Relaxed point defects in BiNbO4 (P-1)

Each is one defect in a periodic cell, named by the atoms that it adds and removes. Nearby atoms may have rearranged, and its site needn't be the most stable one. Unless it was free, the lattice is the bulk crystal's, which may come from another functional.

One interstitial O atom (Bi12Nb12O49, charge -2), loosely relaxed in r2SCAN:
73
Lattice="5.5371 -7.927 0.0906 5.5103 -1.987 -7.718 11.0714 7.1003 0.1116" pbc="T T T"
O 10.002 -7.311 -7.261
O 9.772 0.419 -7.288
O 15.545 0.034 -7.231
O 8.509 -3.157 -6.675
O 13.794 -2.86 -6.704
Bi 12.367 -1.058 -6.675
Bi 6.687 -0.535 -6.723
Bi 17.761 -1.192 -6.631
O 19.558 -3.691 -6.538
O 5.778 -2.569 -6.386
Nb 6.951 -4.211 -6.343
O 16.815 -3.155 -6.274
O 11.293 -2.912 -6.287
Nb 12.455 3.039 -6.257
Nb 12.582 -4.601 -6.194
O 13.627 1.479 -6.106
O 7.825 -5.994 -5.98
O 14.601 -4.961 -6.033
O 12.921 -6.525 -5.611
O 10.703 -5.254 -5.493
Nb 9.418 1.071 -5.295
O 16.317 2.122 -5.344
Nb 9.511 -6.668 -5.208
O 11.135 2.067 -5.238
O 8.219 -0.805 -5.125
Nb 15.107 0.7 -5.111
O 19.272 -1.367 -5.015
O 5.255 -0.276 -4.974
O 13.71 -0.969 -4.916
O 10.777 -0.532 -4.937
Bi 15.044 -2.851 -4.818
O 16.39 -0.797 -4.848
Bi 9.673 -2.455 -4.731
Bi 15.1 4.846 -4.748
O 7.44 -3.766 -4.263
O 12.927 -3.929 -4.157
O 13.03 3.65 -4.201
O 9.151 -6.435 -3.38
O 9.119 1.263 -3.436
O 14.666 1.018 -3.312
Bi 7.016 -0.033 -2.99
Bi 12.453 -0.322 -2.863
Bi 18.056 -0.638 -2.772
O 5.755 -2.067 -2.703
O 16.828 -2.622 -2.591
O 11.224 -2.324 -2.638
Nb 7.107 -3.521 -2.442
O 8.323 -1.707 -2.415
O 2.817 -1.461 -2.438
Nb 12.618 3.852 -2.368
Nb 12.571 -3.774 -2.296
O 13.781 -1.98 -2.234
O 11.433 2.4 -2.154
O 11.427 -5.258 -2.105
O 5.905 -4.945 -2.13
O 8.843 -4.179 -1.738
O 8.79 3.501 -1.681
O 14.331 3.188 -1.596
Nb 9.639 -5.98 -1.289
O 16.258 -0.308 -1.254
O 10.715 -0.019 -1.268
O 5.204 0.256 -1.301
Nb 9.656 1.7 -1.329
Nb 15.183 1.403 -1.248
O 8.003 0.807 -1.119
O 8.013 -6.937 -1.034
Bi 4.395 -1.734 -0.896
O 13.558 0.465 -0.944
Bi 15.382 -2.276 -0.768
Bi 9.806 -1.974 -0.763
O 6.791 -2.973 -0.286
O 12.139 4.411 -0.295
O 12.026 -3.255 -0.248

O in place of one Nb atom (Bi12Nb11O49, charge +1), loosely relaxed in r2SCAN:
72
Lattice="5.5371 -7.927 0.0906 5.5103 -1.987 -7.718 11.0714 7.1003 0.1116" pbc="T T T"
O 10.005 -7.335 -7.224
O 9.899 0.42 -7.244
O 15.613 0.059 -7.113
O 14.236 -3.878 -6.905
O 8.519 -3.199 -6.734
Bi 12.289 -0.749 -6.725
Bi 17.699 -1.1 -6.587
Bi 6.682 -0.528 -6.589
O 19.484 -3.771 -6.514
Nb 12.479 -4.62 -6.408
Nb 6.935 -4.19 -6.342
O 11.588 -2.839 -6.331
O 5.812 -2.505 -6.271
Nb 12.344 3.217 -6.15
O 7.792 -5.967 -5.974
O 13.321 1.444 -5.985
O 16.921 -3 -5.86
O 13.301 -6.282 -5.679
O 10.689 -5.211 -5.545
O 16.225 2.177 -5.368
O 13.803 -1.047 -5.2
O 10.694 2.408 -5.19
Nb 9.476 -6.621 -5.149
Nb 14.989 0.792 -5.093
Nb 9.541 0.955 -5.145
O 19.307 -1.29 -4.981
O 8.236 -0.843 -5.024
O 10.851 -0.519 -4.919
O 5.29 -0.151 -4.865
Bi 9.731 -2.515 -4.766
Bi 15.088 4.905 -4.679
O 16.338 -0.7 -4.621
O 7.549 -3.762 -4.267
Bi 15.146 -2.613 -4.335
O 12.884 -3.953 -4.114
O 13.022 3.562 -4.114
O 9.118 -6.256 -3.331
O 9.189 1.085 -3.257
O 14.568 1.055 -3.295
O 12.419 -4.243 -2.897
Bi 7.097 0.017 -2.861
O 11.748 -5.366 -2.809
O 5.725 -2.15 -2.776
Bi 17.946 -0.631 -2.789
O 11.003 -2.198 -2.736
Bi 12.437 -0.394 -2.693
O 16.779 -2.671 -2.622
Nb 7.057 -3.564 -2.479
O 14.083 -1.841 -2.503
O 2.772 -1.471 -2.46
Nb 12.651 3.771 -2.283
O 5.919 -5.033 -2.238
O 8.224 -1.735 -2.22
O 11.574 2.237 -2.015
O 8.932 -4.055 -1.607
O 9.116 3.513 -1.589
O 14.369 3.215 -1.499
O 5.221 0.396 -1.395
Nb 9.541 -5.998 -1.228
O 16.307 -0.31 -1.218
Nb 15.214 1.333 -1.19
Nb 9.695 1.79 -1.237
Bi 9.908 -2.1 -0.954
Bi 4.329 -1.733 -0.98
O 10.801 -0.167 -0.969
O 7.993 -6.897 -0.92
O 8.033 0.826 -0.945
Bi 15.31 -2.354 -0.802
O 13.589 0.389 -0.85
O 6.493 -3.165 -0.363
O 12.055 4.469 -0.301
O 11.555 -3.064 -0.052

O in place of one Nb atom (Bi12Nb11O49, charge +3), loosely relaxed in r2SCAN:
72
Lattice="5.5371 -7.927 0.0906 5.5103 -1.987 -7.718 11.0714 7.1003 0.1116" pbc="T T T"
O 9.969 0.397 -7.26
O 10.016 -7.329 -7.211
O 15.578 0.002 -7.056
O 14.229 -3.799 -6.911
O 14.181 3.924 -6.943
O 8.48 -3.231 -6.768
Bi 12.309 -0.733 -6.661
Bi 17.772 -1.04 -6.58
Bi 6.714 -0.469 -6.598
Nb 12.465 -4.596 -6.42
Nb 6.912 -4.16 -6.286
O 11.571 -2.826 -6.27
Nb 12.405 3.172 -6.296
O 7.796 -5.928 -6.052
O 5.884 -2.441 -6.145
O 13.345 1.408 -5.973
O 17.154 -3.023 -5.911
O 13.348 -6.243 -5.752
O 10.714 -5.213 -5.531
O 16.217 2.191 -5.282
O 10.786 2.406 -5.318
Nb 9.465 -6.599 -5.14
O 13.768 -1.042 -5.073
O 8.277 -0.777 -5.051
Nb 9.566 1.004 -5.143
O 19.346 -1.254 -5.014
Nb 15.004 0.794 -5.049
O 10.87 -0.482 -4.874
O 5.305 -0.111 -4.823
Bi 9.735 -2.472 -4.747
Bi 4.158 -2.134 -4.74
O 16.361 -0.712 -4.617
Bi 15.21 -2.618 -4.416
O 7.512 -3.8 -4.261
O 13.092 3.512 -4.165
O 12.9 -4.009 -4.065
O 9.041 -6.238 -3.339
O 9.159 1.243 -3.294
O 14.571 1.023 -3.237
O 12.349 -4.222 -2.89
Bi 7.129 0.091 -2.879
O 11.672 -5.336 -2.793
O 5.625 -2.257 -2.827
O 16.759 -2.71 -2.665
O 10.985 -2.231 -2.745
Bi 17.963 -0.608 -2.73
Bi 12.489 -0.427 -2.708
Nb 7.016 -3.596 -2.474
O 14.136 -1.903 -2.484
O 2.73 -1.492 -2.439
Nb 12.656 3.764 -2.396
O 8.18 -1.732 -2.281
O 5.946 -5.129 -2.16
O 11.55 2.276 -2.009
O 8.896 -4.045 -1.584
O 5.225 0.388 -1.461
O 14.296 3.196 -1.422
O 9.146 3.602 -1.377
Nb 9.564 -5.985 -1.226
Nb 15.176 1.377 -1.16
Nb 9.718 1.79 -1.171
O 16.285 -0.453 -1.102
Bi 9.852 -2.083 -0.977
Bi 4.321 -1.694 -0.967
O 10.747 -0.142 -1.043
O 8.032 0.879 -0.979
Bi 9.846 5.535 -0.955
O 8.02 -6.902 -0.894
O 13.596 0.385 -0.818
O 6.464 -3.097 -0.388
O 11.706 4.639 -0.261
O 11.539 -3.071 -0.124

O in place of one Nb atom (Bi12Nb11O49, charge -1), loosely relaxed in r2SCAN:
72
Lattice="5.5371 -7.927 0.0906 5.5103 -1.987 -7.718 11.0714 7.1003 0.1116" pbc="T T T"
O 10.144 0.387 -7.305
O 9.899 -7.266 -7.176
O 15.554 0.036 -7.171
O 13.639 -3.625 -6.934
O 12.713 -4.537 -6.738
O 8.468 -3.285 -6.743
O 11.039 -2.532 -6.652
Bi 12.204 -0.724 -6.726
Bi 12.277 -8.379 -6.592
Bi 17.753 -1.081 -6.523
O 14.057 4.25 -6.487
Nb 6.834 -4.24 -6.328
O 16.831 -3.061 -6.202
O 5.819 -2.523 -6.239
Nb 12.448 3.214 -6.23
O 13.431 -6.505 -5.908
O 7.692 -6.012 -5.939
O 13.333 1.446 -5.835
O 16.176 2.155 -5.367
O 10.677 2.488 -5.45
O 10.349 -5.007 -5.34
Nb 9.478 -6.566 -5.166
O 8.299 -0.891 -5.183
Nb 9.543 0.983 -5.195
O 13.807 -1.101 -5.135
Nb 15.011 0.698 -5.09
Bi 9.755 -2.619 -4.921
O 19.218 -1.351 -4.863
O 10.946 -0.457 -4.859
O 5.291 -0.117 -4.885
Bi 4.062 -2.161 -4.738
O 16.407 -0.725 -4.723
Bi 15.147 -2.729 -4.452
O 7.505 -3.855 -4.28
O 13.185 -4.06 -4.105
O 12.98 3.66 -4.127
O 9.004 -6.409 -3.29
O 14.674 0.962 -3.266
O 9.168 1.187 -3.344
Bi 7.06 -0.082 -2.918
Bi 7.074 -7.7 -2.807
Bi 12.49 -0.319 -2.811
O 11.322 -2.371 -2.662
O 5.847 -2.094 -2.678
O 16.725 -2.666 -2.585
Nb 7.157 -3.543 -2.505
O 13.963 -2.016 -2.452
Nb 12.686 -3.865 -2.381
O 8.377 -1.785 -2.39
O 2.759 -1.473 -2.277
Nb 12.615 3.829 -2.298
O 11.453 -5.271 -2.128
O 11.473 2.333 -2.083
O 5.916 -4.89 -2.021
O 8.828 -4.158 -1.578
O 8.825 3.424 -1.59
O 5.183 0.247 -1.483
O 14.28 3.146 -1.518
Nb 9.681 -5.975 -1.288
O 10.768 -0.083 -1.277
Nb 9.675 1.649 -1.272
Nb 15.181 1.389 -1.162
O 16.304 -0.28 -1.131
O 8.067 0.663 -0.993
O 8.074 -6.894 -0.853
Bi 9.971 -2.099 -0.925
O 13.6 0.355 -0.897
Bi 15.4 -2.241 -0.768
Bi 4.46 -1.656 -0.719
O 11.959 4.433 -0.277
O 12.205 -3.13 -0.239
O 6.582 -2.939 -0.132

O in place of one Nb atom (Bi12Nb11O49, charge -3), loosely relaxed in r2SCAN:
72
Lattice="5.5371 -7.927 0.0906 5.5103 -1.987 -7.718 11.0714 7.1003 0.1116" pbc="T T T"
O 10.147 0.317 -7.296
O 9.912 -7.253 -7.174
O 15.411 0.008 -7.161
O 13.124 -4.334 -6.98
O 13.822 -3.025 -6.909
O 8.456 -3.307 -6.655
Bi 12.296 -0.955 -6.694
Bi 6.746 -0.478 -6.691
O 10.962 -2.598 -6.569
Bi 17.714 -1.103 -6.554
O 14.069 4.179 -6.475
Nb 6.846 -4.23 -6.295
O 16.867 -3.084 -6.216
O 5.804 -2.533 -6.211
Nb 12.445 3.157 -6.229
O 13.405 -6.558 -5.869
O 7.67 -6.031 -5.922
O 13.319 1.403 -5.789
O 10.659 2.462 -5.507
O 10.328 -5.044 -5.348
O 16.158 2.149 -5.337
Nb 9.459 -6.595 -5.181
O 8.299 -0.95 -5.192
Nb 9.528 0.931 -5.248
Nb 15.008 0.695 -5.063
O 19.198 -1.372 -4.93
O 13.73 -1.083 -4.946
O 5.274 -0.15 -4.903
Bi 9.709 -2.632 -4.803
O 16.364 -0.753 -4.763
O 10.944 -0.529 -4.828
Bi 15.111 4.935 -4.62
Bi 15.067 -2.778 -4.519
O 7.479 -3.882 -4.221
O 13.142 -4.021 -4.095
O 12.95 3.614 -4.126
O 9.215 1.185 -3.386
O 9.028 -6.485 -3.29
O 14.7 0.953 -3.228
Bi 7.062 -0.124 -2.974
Bi 12.438 -0.362 -2.852
Bi 7.071 -7.732 -2.819
O 5.844 -2.096 -2.744
O 16.689 -2.669 -2.591
O 11.33 -2.335 -2.604
O 8.484 -1.765 -2.495
Nb 7.141 -3.545 -2.42
O 13.941 -2.009 -2.423
O 2.732 -1.507 -2.371
Nb 12.65 -3.837 -2.35
Nb 12.615 3.858 -2.3
O 11.414 -5.248 -2.152
O 11.434 2.368 -2.058
O 5.908 -4.884 -1.941
O 8.813 -4.22 -1.574
O 8.839 3.471 -1.631
O 5.232 0.22 -1.46
O 14.237 3.088 -1.524
Nb 9.7 -6.015 -1.273
Nb 9.651 1.673 -1.307
O 10.723 -0.054 -1.235
Nb 15.15 1.353 -1.151
O 16.308 -0.294 -1.118
O 7.978 0.79 -1.137
O 8.083 -6.957 -0.864
Bi 15.388 -2.26 -0.774
Bi 9.862 -2.017 -0.809
O 13.594 0.322 -0.838
Bi 4.599 -1.687 -0.606
O 6.819 -2.382 -0.476
O 11.969 4.44 -0.258
O 12.251 -3.192 -0.232

O in place of one Nb atom (Bi12Nb11O49, charge -5), loosely relaxed in r2SCAN:
72
Lattice="5.5371 -7.927 0.0906 5.5103 -1.987 -7.718 11.0714 7.1003 0.1116" pbc="T T T"
O 10.104 0.443 -7.284
O 10.032 -7.343 -7.167
O 15.485 0.111 -7.138
Bi 6.698 -0.59 -6.781
O 14.051 -3.388 -6.74
O 8.489 -3.154 -6.657
Bi 12.264 -0.726 -6.714
Bi 17.754 -1.037 -6.513
O 14.121 4.177 -6.499
O 11.332 -2.679 -6.42
O 5.851 -2.493 -6.25
Nb 7.005 -4.21 -6.216
Nb 12.466 3.247 -6.198
Nb 12.55 -4.341 -6.117
O 13.374 -6.202 -5.978
O 16.993 -2.981 -6.046
O 7.892 -5.926 -5.872
O 10.54 -5.067 -5.79
O 13.338 1.436 -5.801
O 16.214 2.219 -5.351
O 10.676 2.505 -5.377
O 8.277 -0.741 -5.191
Nb 9.501 1.048 -5.226
O 13.755 -1.015 -5.071
Nb 15.048 0.769 -5.057
Nb 9.674 -6.569 -5.033
O 19.355 -1.268 -4.96
O 10.878 -0.399 -4.907
O 5.346 -0.211 -4.923
Bi 4.073 -2.193 -4.732
O 16.415 -0.644 -4.717
Bi 9.675 -2.385 -4.523
O 12.988 -3.885 -4.372
Bi 14.897 -2.744 -4.364
O 7.469 -3.732 -4.188
O 13.071 3.609 -4.057
O 11.384 -6.058 -3.612
O 9.171 1.197 -3.381
O 8.89 -6.357 -3.301
O 14.711 1.029 -3.231
Bi 6.992 -0.034 -2.886
Bi 7.028 -7.749 -2.809
O 5.68 -2.087 -2.769
O 11.158 -2.113 -2.784
Bi 12.451 -0.367 -2.763
O 11.283 5.238 -2.619
O 11.087 -5.292 -2.457
O 8.439 -1.834 -2.49
O 14.133 -1.794 -2.508
O 2.84 -1.497 -2.417
Nb 7.019 -3.494 -2.302
Nb 12.687 3.82 -2.223
O 5.918 -5.027 -2.124
O 11.605 2.277 -2.035
O 9.205 3.506 -1.743
O 8.681 -4.24 -1.469
O 5.266 0.28 -1.356
O 14.379 3.149 -1.432
Nb 9.627 -5.939 -1.261
Nb 9.689 1.776 -1.279
O 16.373 -0.321 -1.065
O 10.802 -0.019 -1.107
Nb 15.22 1.321 -1.136
O 2.566 0.878 -0.983
O 8.005 0.851 -1.04
Bi 10.04 -2.069 -0.907
Bi 9.8 5.53 -0.924
O 13.619 0.347 -0.819
Bi 4.491 -1.703 -0.734
O 6.566 -2.79 -0.443
O 12.099 4.415 -0.204
O 12.103 -3.115 -0.118

O in place of one Nb atom (Bi12Nb11O49, charge +2, atomic moments summing to 0.9 μB), loosely relaxed in r2SCAN:
72
Lattice="5.5371 -7.927 0.0906 5.5103 -1.987 -7.718 11.0714 7.1003 0.1116" pbc="T T T"
O 10.04 0.414 -7.303
O 10.006 -7.326 -7.209
O 15.552 0.021 -7.055
O 14.219 -3.79 -6.886
O 14.185 3.925 -6.938
O 8.477 -3.247 -6.779
Bi 12.319 -0.726 -6.668
Bi 17.742 -1.042 -6.565
Bi 6.734 -0.48 -6.632
Nb 12.466 -4.592 -6.374
Nb 6.916 -4.163 -6.273
O 11.554 -2.819 -6.302
Nb 12.395 3.177 -6.304
O 5.891 -2.443 -6.14
O 7.784 -5.936 -6.046
O 13.339 1.411 -5.965
O 17.162 -3.027 -5.898
O 13.356 -6.29 -5.798
O 10.693 -5.214 -5.541
O 16.21 2.196 -5.276
O 10.784 2.399 -5.342
Nb 9.464 -6.611 -5.156
Nb 9.568 0.987 -5.153
O 13.759 -1.033 -5.056
O 8.328 -0.801 -5.121
O 19.323 -1.262 -5.003
Nb 15.002 0.791 -5.038
O 10.901 -0.477 -4.898
Bi 4.161 -2.137 -4.75
O 5.299 -0.122 -4.848
Bi 9.781 -2.483 -4.75
O 16.355 -0.704 -4.624
Bi 15.151 -2.634 -4.388
O 7.51 -3.793 -4.248
O 13.092 3.514 -4.158
O 12.932 -4.117 -4.106
O 9.015 -6.265 -3.358
O 9.203 1.222 -3.306
O 14.583 1.032 -3.225
O 12.368 -4.287 -2.872
Bi 7.094 0.132 -2.882
O 11.612 -5.408 -2.753
O 5.602 -2.277 -2.831
O 10.925 -2.13 -2.76
O 16.761 -2.708 -2.653
Bi 17.99 -0.596 -2.73
Bi 12.451 -0.419 -2.696
Nb 7.016 -3.584 -2.455
O 14.122 -1.887 -2.47
O 2.735 -1.489 -2.428
Nb 12.655 3.778 -2.392
O 8.114 -1.722 -2.211
O 5.954 -5.129 -2.139
O 11.559 2.279 -2.005
O 8.906 -4.041 -1.596
O 5.23 0.354 -1.478
O 14.292 3.195 -1.418
O 9.163 3.614 -1.385
Nb 9.627 -5.954 -1.267
Nb 15.169 1.375 -1.16
Nb 9.718 1.805 -1.176
O 16.296 -0.442 -1.085
Bi 9.829 -2.052 -0.982
Bi 4.338 -1.701 -0.956
O 10.751 -0.114 -0.992
O 8.034 0.897 -1.001
Bi 9.856 5.549 -0.954
O 8.07 -6.868 -0.909
O 13.597 0.382 -0.807
O 6.469 -3.1 -0.355
O 11.71 4.634 -0.247
O 11.541 -3.035 -0.139

O in place of one Nb atom (Bi12Nb11O49, charge -2, atomic moments summing to 0.9 μB), loosely relaxed in r2SCAN:
72
Lattice="5.5371 -7.927 0.0906 5.5103 -1.987 -7.718 11.0714 7.1003 0.1116" pbc="T T T"
O 10.155 0.359 -7.309
O 9.9 -7.272 -7.176
O 15.508 0.023 -7.166
O 13.728 -3.387 -6.916
O 12.796 -4.349 -6.752
O 8.449 -3.294 -6.691
Bi 12.198 -0.76 -6.701
Bi 12.292 -8.382 -6.584
O 10.968 -2.512 -6.639
Bi 17.743 -1.091 -6.543
O 14.068 4.226 -6.478
Nb 6.828 -4.238 -6.314
O 16.849 -3.07 -6.222
O 5.808 -2.529 -6.228
Nb 12.45 3.194 -6.229
O 13.433 -6.518 -5.918
O 7.684 -6.02 -5.936
O 13.33 1.428 -5.813
O 10.679 2.473 -5.484
O 10.347 -5.024 -5.363
O 16.166 2.149 -5.353
Nb 9.472 -6.579 -5.182
O 8.307 -0.919 -5.176
Nb 9.518 0.975 -5.217
O 13.774 -1.086 -5.053
Nb 15.009 0.688 -5.08
Bi 9.732 -2.623 -4.878
O 19.21 -1.363 -4.891
O 5.291 -0.129 -4.897
O 10.946 -0.476 -4.843
Bi 4.057 -2.163 -4.736
O 16.398 -0.74 -4.74
Bi 15.12 -2.742 -4.472
O 7.479 -3.879 -4.247
O 13.185 -4.055 -4.1
O 12.968 3.64 -4.13
O 9.173 1.199 -3.364
O 9.019 -6.443 -3.298
O 14.69 0.952 -3.251
Bi 7.055 -0.096 -2.933
Bi 7.071 -7.721 -2.819
Bi 12.476 -0.337 -2.826
O 5.848 -2.095 -2.699
O 16.702 -2.673 -2.593
O 11.339 -2.361 -2.647
Nb 7.152 -3.54 -2.467
O 13.965 -2.018 -2.451
Nb 12.686 -3.861 -2.371
O 8.403 -1.785 -2.407
O 2.738 -1.492 -2.319
Nb 12.614 3.835 -2.301
O 11.452 -5.266 -2.139
O 11.46 2.338 -2.076
O 5.912 -4.883 -1.975
O 8.842 -4.193 -1.607
O 8.845 3.441 -1.607
O 5.205 0.238 -1.489
O 14.256 3.113 -1.525
Nb 9.687 -5.996 -1.301
O 10.74 -0.082 -1.271
Nb 9.663 1.647 -1.285
Nb 15.175 1.37 -1.162
O 16.307 -0.291 -1.132
O 8.027 0.715 -1.048
O 8.087 -6.926 -0.859
Bi 9.954 -2.102 -0.895
O 13.599 0.333 -0.878
Bi 15.394 -2.252 -0.77
Bi 4.491 -1.664 -0.673
O 11.957 4.438 -0.272
O 12.249 -3.159 -0.236
O 6.695 -2.749 -0.205

O in place of one Nb atom (Bi12Nb11O49, charge -4, atomic moments summing to 0.9 μB), loosely relaxed in r2SCAN:
72
Lattice="5.5371 -7.927 0.0906 5.5103 -1.987 -7.718 11.0714 7.1003 0.1116" pbc="T T T"
O 10.025 0.435 -7.283
O 10.004 -7.341 -7.178
O 15.492 0.091 -7.133
O 14.078 -3.404 -6.748
O 8.51 -3.172 -6.676
Bi 12.277 -0.721 -6.724
Bi 12.187 -8.453 -6.62
Bi 17.71 -1.055 -6.532
O 14.127 4.189 -6.485
O 11.346 -2.689 -6.443
Nb 6.984 -4.165 -6.235
O 5.847 -2.467 -6.24
Nb 12.482 3.255 -6.187
Nb 12.571 -4.326 -6.15
O 16.976 -3.002 -6.053
O 13.368 -6.207 -5.94
O 7.851 -5.931 -5.887
O 13.337 1.435 -5.808
O 10.575 -5.101 -5.678
O 16.207 2.224 -5.356
O 10.687 2.481 -5.37
Nb 9.503 1.049 -5.223
Nb 9.575 -6.572 -5.078
O 13.751 -1.02 -5.097
O 8.237 -0.747 -5.13
Nb 15.049 0.779 -5.059
O 19.307 -1.284 -4.953
O 10.859 -0.425 -4.939
O 5.308 -0.162 -4.896
Bi 4.054 -2.174 -4.713
O 16.41 -0.642 -4.703
Bi 9.699 -2.4 -4.574
O 12.976 -3.864 -4.389
Bi 14.883 -2.749 -4.379
O 7.471 -3.724 -4.199
O 13.071 3.621 -4.047
O 11.515 -5.895 -3.512
O 9.187 1.158 -3.359
O 8.959 -6.372 -3.295
O 14.696 1.044 -3.236
Bi 7.11 -0.103 -2.891
O 5.73 -2.068 -2.753
O 11.145 -2.117 -2.8
Bi 12.443 -0.353 -2.789
Bi 18.033 -0.679 -2.732
O 11.288 5.258 -2.616
O 8.43 -1.793 -2.461
O 14.109 -1.805 -2.527
O 11.245 -5.251 -2.372
O 2.839 -1.477 -2.409
Nb 7.045 -3.536 -2.306
Nb 12.689 3.821 -2.214
O 5.919 -5.029 -2.143
O 11.6 2.288 -2.023
O 9.194 3.491 -1.733
O 8.778 -4.233 -1.598
O 5.241 0.322 -1.366
O 14.391 3.175 -1.435
Nb 9.7 1.764 -1.275
Nb 9.564 -6.02 -1.233
Nb 15.201 1.308 -1.155
O 16.336 -0.319 -1.106
O 10.831 -0.036 -1.1
O 8.024 0.803 -1.028
O 8.022 -7.015 -0.877
Bi 10.079 -2.094 -0.893
Bi 9.772 5.525 -0.933
Bi 4.492 -1.727 -0.798
O 13.605 0.346 -0.833
O 6.57 -2.871 -0.431
O 12.089 4.433 -0.207
O 12.132 -3.102 -0.121

O in place of one Bi atom (Bi11Nb12O49, charge +1), loosely relaxed in r2SCAN:
72
Lattice="5.5371 -7.927 0.0906 5.5103 -1.987 -7.718 11.0714 7.1003 0.1116" pbc="T T T"
O 15.539 0.133 -7.28
O 9.98 0.378 -7.279
O 9.921 -7.267 -7.149
Bi 12.22 -0.769 -6.712
O 14.06 -3.537 -6.608
O 8.62 -3.27 -6.574
Bi 17.766 -1.076 -6.613
O 14.093 4.232 -6.621
Nb 12.484 -4.592 -6.265
Nb 7.007 -4.318 -6.274
O 11.44 -2.779 -6.265
Nb 12.534 3.233 -6.301
O 16.889 -3.053 -6.206
O 6.208 -2.131 -6.203
O 6.964 -1.022 -6.236
O 7.784 -5.988 -5.969
O 13.366 -6.265 -5.887
O 13.343 1.439 -5.927
O 16.201 2.334 -5.519
O 10.715 2.44 -5.414
O 10.677 -5.097 -5.344
Nb 9.535 1.038 -5.277
O 7.868 -0.981 -5.236
O 13.795 -0.998 -5.166
Nb 9.582 -6.671 -5.084
Nb 15.053 0.811 -5.135
O 19.271 -1.278 -5
O 10.657 -0.584 -4.947
O 16.386 -0.642 -4.828
Bi 9.872 -2.732 -4.738
Bi 15.066 -2.731 -4.713
Bi 3.981 -2.086 -4.625
O 5.19 -0.091 -4.583
O 12.999 -4.014 -4.19
O 7.418 -3.824 -4.211
O 13.07 3.65 -4.191
O 9.057 1.11 -3.43
O 8.959 -6.244 -3.345
O 14.657 1.039 -3.341
Bi 6.926 -7.676 -2.822
Bi 12.564 -0.28 -2.777
Bi 6.961 -0.071 -2.84
O 11.258 -2.393 -2.709
O 5.659 -2.135 -2.721
O 16.843 -2.643 -2.594
O 2.915 -1.473 -2.644
Nb 12.596 -3.855 -2.352
Nb 7.055 -3.57 -2.409
O 13.873 -2.014 -2.391
Nb 12.631 3.814 -2.351
O 8.254 -1.77 -2.344
O 11.407 -5.275 -2.107
O 5.885 -5.035 -2.125
O 11.46 2.371 -2.148
O 8.818 3.423 -1.762
O 8.734 -4.195 -1.546
O 14.343 3.204 -1.537
O 5.247 0.227 -1.364
Nb 9.553 -5.997 -1.265
O 10.751 -0.045 -1.291
Nb 9.654 1.654 -1.328
O 16.205 -0.35 -1.243
O 2.549 0.831 -1.053
Nb 15.256 1.398 -1.091
O 8.005 0.718 -0.975
Bi 9.888 -2.037 -0.871
Bi 4.339 -1.749 -0.935
O 13.569 0.448 -0.938
Bi 15.397 -2.336 -0.848
O 12.187 -3.169 -0.287
O 6.428 -2.914 -0.322
O 12.21 4.573 -0.295

O in place of one Bi atom (Bi11Nb12O49, charge +3), loosely relaxed in r2SCAN:
72
Lattice="5.5371 -7.927 0.0906 5.5103 -1.987 -7.718 11.0714 7.1003 0.1116" pbc="T T T"
O 10.477 -7.384 -7.357
O 10.082 0.607 -7.263
O 15.362 -0.029 -7.223
O 14.176 -3.651 -6.656
O 8.582 -3.268 -6.716
Bi 17.797 -1.028 -6.594
Bi 12.243 -0.701 -6.622
O 14.039 4.123 -6.615
Bi 12.249 -8.333 -6.54
O 5.887 -2.37 -6.423
Nb 12.441 -4.512 -6.318
Nb 6.978 -4.233 -6.342
O 11.441 -2.784 -6.309
Nb 12.436 3.2 -6.192
O 16.939 -2.987 -6.114
O 13.219 -6.396 -5.956
O 7.899 -5.948 -5.988
O 13.274 1.399 -5.939
O 10.668 -5.174 -5.45
O 16.204 2.211 -5.473
O 8.392 -0.809 -5.424
O 10.61 2.542 -5.384
O 19.411 -1.279 -5.106
O 13.752 -1.05 -5.059
Nb 15.037 0.75 -5.146
Nb 9.491 1.022 -5.149
Nb 9.519 -6.626 -5.013
Bi 9.63 -2.552 -4.883
Bi 4.2 -2.166 -4.873
O 10.906 -0.396 -4.904
O 5.382 -0.135 -4.932
Bi 15.177 -2.762 -4.679
O 16.41 -0.651 -4.749
O 7.517 -3.662 -4.294
O 13.017 -4.115 -4.223
O 13.035 3.573 -4.156
O 8.989 -6.34 -3.262
O 14.637 0.998 -3.318
O 9.233 1.209 -3.331
O 5.557 -2.355 -2.799
Bi 12.499 -0.399 -2.797
O 16.733 -2.726 -2.656
O 11.194 -2.363 -2.701
Bi 17.9 -0.538 -2.675
Nb 6.96 -3.601 -2.48
O 5.97 -5.177 -2.358
Nb 12.581 -3.873 -2.424
O 2.71 -1.455 -2.368
Nb 12.679 3.93 -2.358
O 13.796 -2.112 -2.299
O 8.274 -1.468 -2.313
O 11.278 -5.152 -2.083
O 11.473 2.387 -1.969
O 7.415 -0.445 -1.934
O 8.809 -3.96 -1.655
O 8.635 3.297 -1.604
O 14.331 3.128 -1.479
Nb 9.799 1.694 -1.386
O 16.174 -0.422 -1.312
Nb 15.195 1.375 -1.283
Nb 9.638 -5.886 -1.165
O 10.756 -0.123 -1.226
O 4.91 0.365 -1.185
O 8.006 0.434 -1.084
Bi 4.407 -1.718 -0.957
Bi 9.847 5.562 -0.862
Bi 9.962 -2.141 -0.822
O 13.628 0.431 -0.845
O 7.754 -6.59 -0.681
O 6.611 -2.953 -0.387
O 12.1 4.468 -0.28
O 11.888 -3.087 -0.225
